Relaxed point defects in Ba2ZrO4 (I4/mmm)

Each is one defect in a periodic cell, named by the atoms that it adds and removes. Nearby atoms may have rearranged, and its site needn't be the most stable one. Unless it was free, the lattice is the bulk crystal's, which may come from another functional.

One interstitial B atom (BBa18O36Zr9, charge +3), loosely relaxed in r2SCAN:
64
Lattice="-6.2947 -6.2947 -6.7371 -6.2947 6.2947 -6.7371 6.2947 -6.2947 -6.7371" pbc="T T T"
O -6.294 -6.203 -18.114
O -4.246 -8.319 -15.602
O -4.18 -4.2 -15.555
O -8.392 -4.193 -15.528
Ba -2.103 -6.346 -15.443
Ba -10.476 -2.077 -15.434
Ba -6.31 -2.091 -15.426
Ba -2.096 -2.046 -15.447
Zr -4.289 -4.196 -13.589
O -2.098 -8.45 -13.528
Zr -8.393 0 -13.467
O -4.199 -6.275 -13.402
O 0.002 -6.274 -13.403
O -2.098 -4.2 -13.432
O -8.392 -2.105 -13.442
O -4.193 -2.119 -13.405
O 0 -2.121 -13.401
O -6.268 -4.201 -13.28
B -2.101 -4.197 -12.025
Ba -10.44 -1.99 -11.477
Ba -6.338 -2.003 -11.485
O 0.001 -8.488 -11.373
Ba -2.093 -6.817 -11.367
O -3.331 -4.194 -11.425
O -0.87 -4.196 -11.418
Ba -2.095 -1.573 -11.362
O -4.205 0.086 -11.372
O -8.386 -0.065 -11.346
O 2.049 -6.371 -8.866
O -6.245 -2.016 -8.866
O -2.097 -6.371 -8.823
O -2.098 -2.029 -8.82
O -6.311 2.093 -8.814
Ba -4.118 -4.2 -8.733
Ba -0.078 -4.191 -8.731
Ba 4.198 -4.197 -8.737
Ba -4.167 -0.016 -8.693
Ba -0.023 -0.012 -8.7
Zr -6.269 -6.274 -6.786
Zr 2.076 -6.274 -6.783
O 4.197 -6.24 -6.792
O -6.247 -4.196 -6.839
O -2.099 -4.197 -6.772
O 2.054 -4.198 -6.835
Zr -6.271 -2.12 -6.783
Zr 2.074 -2.122 -6.781
Zr -6.204 2.098 -6.847
O -4.187 -6.277 -6.734
O -0.009 -6.275 -6.733
O -4.188 -2.119 -6.734
Zr -2.097 -2.099 -6.727
O -0.009 -2.117 -6.733
O -2.096 0.005 -6.705
Zr -2.096 2.097 -6.676
O -4.221 2.101 -6.557
Ba -4.22 -4.205 -4.763
Ba 0.028 -4.187 -4.768
Ba 4.198 -4.205 -4.773
Ba -4.142 -0.103 -4.746
Ba -0.054 -0.116 -4.736
O 2.104 -2.187 -4.636
O -2.104 -2.039 -4.608
O -2.108 2.098 -4.593
O 0.045 -0.08 -2.129

One interstitial B atom (BBa18O36Zr9, charge +1), loosely relaxed in r2SCAN:
64
Lattice="-6.2947 -6.2947 -6.7371 -6.2947 6.2947 -6.7371 6.2947 -6.2947 -6.7371" pbc="T T T"
O -6.25 -6.207 -18.122
O -4.198 -8.356 -15.609
O -8.361 -4.194 -15.608
O -3.965 -4.197 -15.622
Ba -2.059 -6.347 -15.485
Ba -6.317 -2.077 -15.459
Ba -2.061 -2.046 -15.486
Zr -4.258 -4.198 -13.66
O -6.271 -4.197 -13.565
O -2.083 -8.477 -13.529
O -4.167 -6.276 -13.5
O -4.167 -2.119 -13.503
Zr -8.378 -0.02 -13.462
O -6.284 -0.015 -13.475
O -0.07 -6.295 -13.421
O -8.39 -2.12 -13.431
O -0.071 -2.099 -13.424
Zr 0.001 -4.198 -13.348
O -2.273 -4.199 -12.71
Ba -10.463 -2.087 -11.49
Ba -6.293 -2.081 -11.524
O 0.045 -8.485 -11.386
Ba -1.999 -6.728 -11.407
O -8.343 -4.199 -11.393
O -4.285 -4.194 -11.415
B -2.899 -4.199 -11.373
Ba -1.995 -1.673 -11.407
O -8.321 -0.02 -11.361
O -4.163 0.039 -11.382
O 0.399 -4.194 -11.348
O -6.241 -6.347 -8.884
O 2.092 -6.329 -8.874
O -6.244 -2.046 -8.884
O -2.055 -6.498 -8.803
Ba -0.131 -4.196 -8.832
Ba 4.179 -4.196 -8.76
O -2.05 -1.894 -8.803
Ba -4.117 -4.197 -8.711
Ba -4.213 0.009 -8.708
Ba -0.019 -0.023 -8.72
O -6.581 2.101 -8.719
Ba -4.211 4.185 -8.708
O -4.23 2.096 -6.864
Zr -6.268 -6.274 -6.798
O -4.181 -6.303 -6.752
Zr 2.089 -6.278 -6.794
O 4.211 -6.214 -6.793
O -6.257 -4.197 -6.814
O -2.103 -4.198 -6.781
O 2.061 -4.198 -6.802
Zr -6.267 -2.122 -6.798
O -4.18 -2.092 -6.753
Zr 2.089 -2.119 -6.792
Zr -2.124 2.097 -6.762
Zr -2.083 -2.08 -6.725
O 0.011 -2.088 -6.735
O -2.096 0.021 -6.696
Ba -4.191 -4.199 -4.786
Ba -0.001 -4.201 -4.752
Ba 4.198 -4.199 -4.794
Ba -4.167 -0.015 -4.754
Ba 0.002 -0.021 -4.789
O -2.026 -2.079 -4.624
O 2.131 -2.143 -4.643

One interstitial B atom (BBa18O36Zr9, charge +2, atomic moments summing to 0.5 μB), loosely relaxed in r2SCAN:
64
Lattice="-6.2947 -6.2947 -6.7371 -6.2947 6.2947 -6.7371 6.2947 -6.2947 -6.7371" pbc="T T T"
O -6.253 -6.192 -18.114
O -4.221 -8.32 -15.599
O -4.194 -4.202 -15.554
Ba -10.447 -2.082 -15.454
Ba -6.333 -2.082 -15.457
Ba -2.093 -6.348 -15.442
Ba -2.103 -2.045 -15.442
Zr -4.285 -4.197 -13.583
O -2.098 -8.459 -13.507
O -2.098 -4.197 -13.459
Zr -8.392 0.003 -13.463
O -4.199 -6.276 -13.417
O 0.004 -6.275 -13.414
O -8.39 -2.108 -13.442
O -4.2 -2.119 -13.415
O 0.003 -2.119 -13.414
O -6.267 -4.196 -13.272
B -2.099 -4.201 -12.036
Ba -10.452 -1.996 -11.476
Ba -6.332 -1.988 -11.474
O 0.041 -8.493 -11.379
Ba -2.1 -6.789 -11.362
O -3.341 -4.198 -11.424
O -0.856 -4.197 -11.424
Ba -2.095 -1.61 -11.365
O -4.236 0.097 -11.377
O -8.397 -0.063 -11.339
O 2.073 -6.366 -8.862
O -6.27 -2.025 -8.863
O -2.098 -6.347 -8.811
Ba -4.112 -4.197 -8.75
O -2.099 -2.043 -8.811
O -6.301 2.1 -8.818
O -2.096 2.092 -8.779
Ba -0.082 -4.195 -8.749
Ba 4.195 -4.195 -8.731
Ba -4.159 -0.016 -8.717
Ba -0.041 -0.017 -8.714
Zr -6.272 -6.275 -6.777
Zr 2.077 -6.275 -6.777
O 4.197 -6.23 -6.77
O -6.235 -4.198 -6.849
O -2.098 -4.197 -6.76
O 2.04 -4.198 -6.845
Zr -6.272 -2.12 -6.778
Zr 2.077 -2.121 -6.776
Zr -6.206 2.097 -6.847
O -4.185 -6.286 -6.743
O -0.01 -6.285 -6.746
O -4.185 -2.11 -6.746
Zr -2.098 -2.103 -6.726
O -0.01 -2.112 -6.742
O -2.098 0.007 -6.703
Zr -2.097 2.097 -6.66
O -4.222 2.097 -6.543
Ba -4.225 -4.192 -4.755
Ba 0.03 -4.205 -4.757
Ba 4.198 -4.197 -4.725
Ba -4.155 -0.112 -4.736
Ba -0.034 -0.106 -4.741
O 2.053 -2.201 -4.639
O -2.094 -2.036 -4.603
O -2.103 2.097 -4.583
O 0.024 -0.079 -2.126
